Relaxed structures from a DFT study of the reaction BCl3(g) + H* → BCl2* + HCl(g) (exchange with a surface group; the two bonds swap partners) at a surface Ge atom next to Ge on H-covered Si(001)-2×1

They can include metastable forms and reference structures, such as a clean host or a free molecule. Learned potentials proposed many of the starting structures, and made any amorphous part.

A slab (BCl3Ge2H48Si110), relaxed in r2SCAN+rVV10 with the first 64 atoms held:
164
Lattice="15.3748 0 0 0 15.3748 0 0 0 25" pbc="T T F"
H 1.922 0.789 6
H 5.766 0.789 6
H 9.609 0.789 6
H 13.453 0.789 6
H 1.922 3.055 6
H 5.766 3.055 6
H 9.609 3.055 6
H 13.453 3.055 6
H 1.922 4.633 6
H 5.766 4.633 6
H 9.609 4.633 6
H 13.453 4.633 6
H 1.922 6.899 6
H 5.766 6.899 6
H 9.609 6.899 6
H 13.453 6.899 6
H 1.922 8.476 6
H 5.766 8.476 6
H 9.609 8.476 6
H 13.453 8.476 6
H 1.922 10.742 6
H 5.766 10.742 6
H 9.609 10.742 6
H 13.453 10.742 6
H 1.922 12.32 6
H 5.766 12.32 6
H 9.609 12.32 6
H 13.453 12.32 6
H 1.922 14.586 6
H 5.766 14.586 6
H 9.609 14.586 6
H 13.453 14.586 6
Si 1.922 1.922 6.968
Si 5.766 1.922 6.968
Si 9.609 1.922 6.968
Si 13.453 1.922 6.968
Si 1.922 5.766 6.968
Si 5.766 5.766 6.968
Si 9.609 5.766 6.968
Si 13.453 5.766 6.968
Si 1.922 9.609 6.968
Si 5.766 9.609 6.968
Si 9.609 9.609 6.968
Si 13.453 9.609 6.968
Si 1.922 13.453 6.968
Si 5.766 13.453 6.968
Si 9.609 13.453 6.968
Si 13.453 13.453 6.968
Si 0 1.922 8.327
Si 3.844 1.922 8.327
Si 7.687 1.922 8.327
Si 11.531 1.922 8.327
Si 0 5.766 8.327
Si 3.844 5.766 8.327
Si 7.687 5.766 8.327
Si 11.531 5.766 8.327
Si 0 9.609 8.327
Si 3.844 9.609 8.327
Si 7.687 9.609 8.327
Si 11.531 9.609 8.327
Si 0 13.453 8.327
Si 3.844 13.453 8.327
Si 7.687 13.453 8.327
Si 11.531 13.453 8.327
Si 3.876 0 9.683
Si 7.654 0 9.683
Si 11.566 0.001 9.682
Si 15.343 0 9.683
Si 3.875 3.843 9.682
Si 7.655 3.843 9.683
Si 11.565 3.843 9.682
Si 15.343 3.843 9.682
Si 3.878 7.688 9.686
Si 7.656 7.688 9.687
Si 11.561 7.688 9.687
Si 15.341 7.688 9.686
Si 3.876 11.531 9.683
Si 7.655 11.531 9.685
Si 11.563 11.53 9.685
Si 15.343 11.531 9.684
Si 1.922 0 10.958
Si 9.611 0.002 10.952
Si 1.922 3.843 10.957
Si 9.611 3.843 10.956
Si 1.922 7.688 10.96
Si 9.608 7.69 10.968
Si 1.922 11.53 10.96
Si 9.609 11.529 10.962
Si 5.764 0 11.123
Si 13.454 0 11.124
Si 5.763 3.84 11.121
Si 13.455 3.841 11.123
Si 5.767 7.689 11.13
Si 13.45 7.688 11.129
Si 5.763 11.532 11.124
Si 13.454 11.533 11.124
Si 1.922 1.921 12.274
Si 9.61 1.921 12.271
Si 1.921 5.765 12.273
Si 9.614 5.761 12.275
Si 1.923 9.609 12.279
Si 9.605 9.613 12.289
Si 1.922 13.453 12.274
Si 9.613 13.457 12.268
Si 5.764 1.921 12.525
Si 13.454 1.921 12.526
Si 5.76 5.759 12.521
Si 13.455 5.76 12.525
Si 5.762 9.615 12.532
Si 13.453 9.614 12.527
Si 5.764 13.455 12.523
Si 13.454 13.455 12.526
Si 0.109 1.921 13.767
Si 3.734 1.921 13.767
Si 7.796 1.916 13.763
Si 11.422 1.916 13.764
Si 7.791 5.733 13.751
Si 11.428 5.74 13.766
Si 0.109 5.764 13.766
Si 3.733 5.763 13.766
Si 0.108 9.609 13.768
Si 3.734 9.609 13.777
Si 7.785 9.641 13.78
Si 11.427 9.635 13.771
Si 0.109 13.454 13.767
Si 3.735 13.454 13.766
Si 7.799 13.463 13.754
Si 11.423 13.46 13.764
Si 0.718 0 14.987
Si 3.126 0 14.987
Si 8.405 -0.001 14.983
Si 10.812 0 14.986
Si 0.718 3.843 14.987
Si 3.126 3.843 14.987
Si 8.404 3.83 14.988
Si 10.813 3.829 14.99
Si 0.714 7.686 14.986
Si 3.123 7.682 14.99
Ge 8.368 7.676 15.011
Ge 10.856 7.686 15.033
Si 0.714 11.532 14.987
Si 3.122 11.535 14.989
Si 10.813 11.549 14.992
Si 8.407 11.56 14.99
H 0.183 0 16.381
H 3.662 0 16.38
H 11.349 0.001 16.379
H 0.182 3.843 16.381
H 3.661 3.844 16.381
H 7.862 3.837 16.379
H 11.349 3.83 16.383
H 7.804 7.619 16.438
H 0.179 7.684 16.38
H 3.651 7.671 16.386
H 0.179 11.533 16.381
H 3.648 11.55 16.386
H 11.345 11.547 16.388
H 7.873 11.599 16.38
H 7.865 15.37 16.375
H 11.406 7.684 16.467
Cl 5.789 9.733 17.693
B 7.063 8.885 18.527
Cl 8.643 9.603 18.668
Cl 6.736 7.342 19.265

A slab (BCl2Ge2H47Si110), relaxed in r2SCAN+rVV10 with the first 64 atoms held:
162
Lattice="15.3748 0 0 0 15.3748 0 0 0 25" pbc="T T F"
H 1.922 0.789 6
H 5.766 0.789 6
H 9.609 0.789 6
H 13.453 0.789 6
H 1.922 3.055 6
H 5.766 3.055 6
H 9.609 3.055 6
H 13.453 3.055 6
H 1.922 4.633 6
H 5.766 4.633 6
H 9.609 4.633 6
H 13.453 4.633 6
H 1.922 6.899 6
H 5.766 6.899 6
H 9.609 6.899 6
H 13.453 6.899 6
H 1.922 8.476 6
H 5.766 8.476 6
H 9.609 8.476 6
H 13.453 8.476 6
H 1.922 10.742 6
H 5.766 10.742 6
H 9.609 10.742 6
H 13.453 10.742 6
H 1.922 12.32 6
H 5.766 12.32 6
H 9.609 12.32 6
H 13.453 12.32 6
H 1.922 14.586 6
H 5.766 14.586 6
H 9.609 14.586 6
H 13.453 14.586 6
Si 1.922 1.922 6.968
Si 5.766 1.922 6.968
Si 9.609 1.922 6.968
Si 13.453 1.922 6.968
Si 1.922 5.766 6.968
Si 5.766 5.766 6.968
Si 9.609 5.766 6.968
Si 13.453 5.766 6.968
Si 1.922 9.609 6.968
Si 5.766 9.609 6.968
Si 9.609 9.609 6.968
Si 13.453 9.609 6.968
Si 1.922 13.453 6.968
Si 5.766 13.453 6.968
Si 9.609 13.453 6.968
Si 13.453 13.453 6.968
Si 0 1.922 8.327
Si 3.844 1.922 8.327
Si 7.687 1.922 8.327
Si 11.531 1.922 8.327
Si 0 5.766 8.327
Si 3.844 5.766 8.327
Si 7.687 5.766 8.327
Si 11.531 5.766 8.327
Si 0 9.609 8.327
Si 3.844 9.609 8.327
Si 7.687 9.609 8.327
Si 11.531 9.609 8.327
Si 0 13.453 8.327
Si 3.844 13.453 8.327
Si 7.687 13.453 8.327
Si 11.531 13.453 8.327
Si 3.876 0 9.683
Si 7.654 0 9.683
Si 11.565 0 9.683
Si 15.343 0 9.684
Si 3.875 3.843 9.682
Si 7.654 3.844 9.684
Si 11.564 3.843 9.682
Si 15.343 3.843 9.683
Si 3.877 7.688 9.686
Si 7.656 7.688 9.687
Si 11.562 7.687 9.686
Si 15.341 7.687 9.686
Si 3.877 11.531 9.684
Si 7.654 11.531 9.684
Si 11.564 11.531 9.683
Si 15.344 11.532 9.682
Si 1.922 0.001 10.959
Si 9.61 0 10.954
Si 1.922 3.845 10.959
Si 9.61 3.843 10.956
Si 1.922 7.687 10.96
Si 9.609 7.687 10.966
Si 1.922 11.532 10.958
Si 9.609 11.531 10.958
Si 5.764 0 11.124
Si 13.454 0.001 11.125
Si 5.762 3.841 11.123
Si 13.454 3.841 11.122
Si 5.767 7.686 11.129
Si 13.45 7.688 11.128
Si 5.765 11.531 11.126
Si 13.454 11.536 11.121
Si 1.922 1.923 12.275
Si 9.609 1.92 12.271
Si 1.924 5.766 12.278
Si 9.608 5.76 12.278
Si 1.922 9.611 12.273
Si 9.613 9.612 12.28
Si 1.922 13.454 12.274
Si 9.611 13.455 12.271
Si 5.764 1.921 12.526
Si 13.454 1.922 12.527
Si 5.758 5.76 12.526
Si 13.454 5.76 12.524
Si 5.764 9.61 12.531
Si 13.456 9.618 12.522
Si 5.764 13.453 12.526
Si 13.453 13.455 12.527
Si 0.109 1.923 13.768
Si 3.734 1.923 13.769
Si 7.796 1.914 13.763
Si 11.421 1.917 13.764
Si 7.788 5.735 13.757
Si 11.426 5.74 13.764
Si 0.107 5.764 13.766
Si 3.733 5.768 13.777
Si 0.108 9.614 13.764
Si 3.732 9.611 13.77
Si 7.797 9.634 13.768
Si 11.43 9.644 13.765
Si 0.109 13.454 13.767
Si 3.734 13.454 13.768
Si 7.797 13.457 13.76
Si 11.422 13.46 13.766
Si 0.718 0.001 14.987
Si 3.126 0.001 14.988
Si 10.812 0.002 14.986
Si 0.717 3.844 14.989
Si 3.126 3.844 14.992
Si 8.402 3.827 14.988
Si 10.811 3.83 14.99
Si 0.707 7.689 14.981
Si 3.113 7.692 14.99
Ge 8.365 7.67 15.033
Ge 10.861 7.694 15.022
Si 0.717 11.532 14.988
Si 3.125 11.533 14.989
Si 8.403 11.549 14.995
Si 10.812 11.549 14.996
Si 8.404 15.373 14.984
H 0.182 0 16.381
H 3.661 0 16.382
H 11.349 0.002 16.379
H 0.179 3.844 16.382
H 3.66 3.842 16.386
H 7.869 3.822 16.382
H 11.349 3.831 16.382
H 0.171 7.69 16.374
H 3.622 7.705 16.391
H 0.18 11.531 16.381
H 3.661 11.533 16.383
H 11.353 11.546 16.387
H 7.856 11.566 16.382
H 7.866 15.372 16.377
H 11.404 7.691 16.459
B 7.619 7.703 16.937
Cl 6.323 6.625 17.398
Cl 8.262 8.818 18.118
